Relaxed structures from a DFT study of these cases:
- MoO2Cl2 adsorbed on a full inhibitor layer of butanethiol (bound by BuSH → C4H9S* + ½ H2; 5.7 per nm²) on bare Ru(0001)
- the reaction MoO2Cl2 → MoOCl2* + O* at a full inhibitor layer of butanethiol (bound by BuSH → C4H9S* + ½ H2; 5.7 per nm²) on bare Ru(0001)
- the reaction [C4H9S]* + MoO2Cl2 → Cl* + [C4H9S]MoO2Cl* at a full inhibitor layer of butanethiol (bound by BuSH → C4H9S* + ½ H2; 5.7 per nm²) on bare Ru(0001)
- MoO2Cl2 adsorbed on a full inhibitor layer of butanethiol (bound by BuSH → C4H9S* + ½ H2; 5.7 per nm²), less one molecule per cell, on bare Ru(0001)
- the reaction MoO2Cl2 → MoO2Cl2* (between the inhibitors) at a full inhibitor layer of butanethiol (bound by BuSH → C4H9S* + ½ H2; 5.7 per nm²), less one molecule per cell, on bare Ru(0001)
- the reaction MoO2Cl2 → MoOCl2* + O* at a full inhibitor layer of butanethiol (bound by BuSH → C4H9S* + ½ H2; 5.7 per nm²), less one molecule per cell, on bare Ru(0001)
- the reaction [C4H9S]* + MoO2Cl2 → Cl* + [C4H9S]MoO2Cl* at a full inhibitor layer of butanethiol (bound by BuSH → C4H9S* + ½ H2; 5.7 per nm²), less one molecule per cell, on bare Ru(0001)

They can include metastable forms and reference structures, such as a clean host or a free molecule. Learned potentials proposed many of the starting structures, and made any amorphous part.

A slab (C28ClH63Ru100S7), relaxed in r2SCAN+rVV10 with the first 50 atoms held:
199
Lattice="13.485 0 0 -6.7425 11.6784 0 0 0 27.5" pbc="T T F"
Ru 0 1.557 6
Ru 2.697 1.557 6
Ru 5.394 1.557 6
Ru 8.091 1.557 6
Ru 10.788 1.557 6
Ru -1.349 3.893 6
Ru 1.348 3.893 6
Ru 4.045 3.893 6
Ru 6.742 3.893 6
Ru 9.439 3.893 6
Ru -2.697 6.229 6
Ru 0 6.229 6
Ru 2.697 6.229 6
Ru 5.394 6.229 6
Ru 8.091 6.229 6
Ru -4.046 8.564 6
Ru -1.349 8.564 6
Ru 1.348 8.564 6
Ru 4.045 8.564 6
Ru 6.742 8.564 6
Ru -5.394 10.9 6
Ru -2.697 10.9 6
Ru 0 10.9 6
Ru 2.697 10.9 6
Ru 5.394 10.9 6
Ru 1.348 0.779 8.126
Ru 4.045 0.779 8.126
Ru 6.742 0.779 8.126
Ru 9.439 0.779 8.126
Ru 12.136 0.779 8.126
Ru 0 3.114 8.126
Ru 2.697 3.114 8.126
Ru 5.394 3.114 8.126
Ru 8.091 3.114 8.126
Ru 10.788 3.114 8.126
Ru -1.349 5.45 8.126
Ru 1.348 5.45 8.126
Ru 4.045 5.45 8.126
Ru 6.742 5.45 8.126
Ru 9.439 5.45 8.126
Ru -2.697 7.786 8.126
Ru 0 7.786 8.126
Ru 2.697 7.786 8.126
Ru 5.394 7.786 8.126
Ru 8.091 7.786 8.126
Ru -4.046 10.121 8.126
Ru -1.349 10.121 8.126
Ru 1.348 10.121 8.126
Ru 4.045 10.121 8.126
Ru 6.742 10.121 8.126
Ru 2.689 1.55 10.236
Ru 5.389 1.561 10.228
Ru 8.096 1.554 10.246
Ru -1.355 3.893 10.242
Ru 4.054 3.888 10.245
Ru -2.693 6.233 10.248
Ru -0.011 6.238 10.229
Ru 2.681 6.245 10.248
Ru 5.408 6.232 10.245
Ru 8.094 6.225 10.243
Ru -4.052 8.569 10.231
Ru 4.046 8.568 10.231
Ru -2.702 10.905 10.248
Ru 2.71 10.911 10.233
Ru 0.007 1.552 10.252
Ru 10.779 1.557 10.251
Ru 1.344 3.895 10.25
Ru 6.746 3.894 10.252
Ru 9.439 3.893 10.253
Ru -1.332 8.555 10.288
Ru 1.337 8.556 10.258
Ru 6.738 8.565 10.259
Ru -5.4 10.908 10.252
Ru -0.002 10.912 10.254
Ru 5.393 10.896 10.259
Ru 1.368 0.759 12.291
Ru 4.021 0.779 12.316
Ru 6.78 0.803 12.323
Ru 9.429 0.753 12.284
Ru 12.15 0.776 12.311
Ru -0.016 3.078 12.293
Ru 2.668 3.111 12.32
Ru 5.409 3.136 12.321
Ru 8.117 3.137 12.331
Ru 10.814 3.094 12.297
Ru 1.377 5.439 12.314
Ru 4.061 5.436 12.313
Ru 9.427 5.416 12.322
Ru -1.337 5.456 12.305
Ru 6.729 5.475 12.279
Ru -2.731 7.771 12.313
Ru 2.713 7.793 12.322
Ru 5.42 7.762 12.34
Ru 8.064 7.775 12.319
Ru -1.357 10.144 12.314
Ru -4.07 10.171 12.334
Ru 1.338 10.154 12.304
Ru 4.038 10.171 12.336
Ru 6.749 10.16 12.284
Ru -0.026 7.761 12.607
S 5.346 1.591 14.024
S 2.735 4.648 14.045
S -4.142 8.618 14.017
S 4.044 8.598 14.006
S 0.059 9.537 14.074
Cl -1.303 2.301 14.284
S 8.897 4.213 14.279
S -0.513 6.203 14.322
H 6.674 4.616 15.187
H 7.657 6.091 15.161
H -2.732 6.353 15.261
C 7.665 5.025 15.406
H -1.82 7.849 15.526
H -4.924 10.928 15.47
H 3.598 1.933 15.572
C -1.767 6.76 15.573
C 4.584 1.478 15.693
H 7.793 8.507 15.809
C 3.881 8.706 15.845
C -4.652 8.832 15.786
H 4.445 0.407 15.85
H 0.507 4.011 15.889
C 2.497 4.789 15.863
C 0.527 9.34 15.85
H 1.532 9.749 15.895
H 2.19 5.826 16.031
H 0.566 8.263 16.036
H 1.738 2.79 16.108
H 3.033 8.067 16.093
H 3.628 9.749 16.053
H 5.951 8.949 16.232
C -4.487 10.271 16.232
H 3.484 4.631 16.309
H 5.412 7.274 16.266
H -3.419 10.505 16.261
C 1.461 3.814 16.386
H -4.048 8.131 16.367
C 5.142 8.294 16.566
H -1.429 9.7 16.649
H -0.409 11.127 16.55
H 5.421 3.195 16.678
H 6.416 1.755 16.789
C 5.378 2.109 16.814
C 8.089 4.782 16.847
C -0.407 10.061 16.798
H 9.16 4.999 16.944
C -1.358 6.263 16.947
H -1.419 5.169 16.969
H 7.976 3.72 17.092
H -0.304 6.511 17.131
H 7.419 6.691 17.548
H 7.286 10.415 17.533
C -5.115 10.565 17.594
H 6.236 5.417 17.736
C 7.306 5.639 17.834
H -4.967 11.629 17.807
C 1.299 3.918 17.9
H -3.261 6.62 17.889
H -0.706 3.096 17.959
H -2.129 7.943 18.046
H 2.157 10.142 18.048
H 3.682 2.041 18.134
C -2.206 6.851 18.07
C 4.997 8.384 18.086
C 4.743 1.77 18.162
H 0.561 1.903 18.209
H 1.006 4.94 18.165
H 4.771 0.682 18.301
H 4.12 6.414 18.347
H 2.934 7.718 18.334
C 0.004 9.875 18.26
C 0.267 2.932 18.43
H 2.266 3.746 18.388
H 4.763 9.419 18.364
H 1.274 11.628 18.392
H 5.967 8.16 18.543
H 0.07 8.803 18.482
H -4.739 8.671 18.608
C 1.32 10.558 18.613
C 3.941 7.446 18.661
C -4.543 9.739 18.739
H -3.458 9.866 18.807
H -0.791 10.268 18.902
H 5.358 3.55 19.231
C 5.424 2.464 19.331
C 7.746 5.449 19.279
H 6.484 2.201 19.377
H 8.794 5.729 19.409
C -1.796 6.335 19.442
H 0.141 3.022 19.511
H -1.907 5.249 19.5
H 7.644 4.408 19.588
H -0.748 6.568 19.65
H -4.973 10.038 19.696
H 1.554 10.443 19.673
H 3.945 7.469 19.752
H 7.151 6.06 19.962
H -2.399 6.779 20.236
H 4.968 2.189 20.284
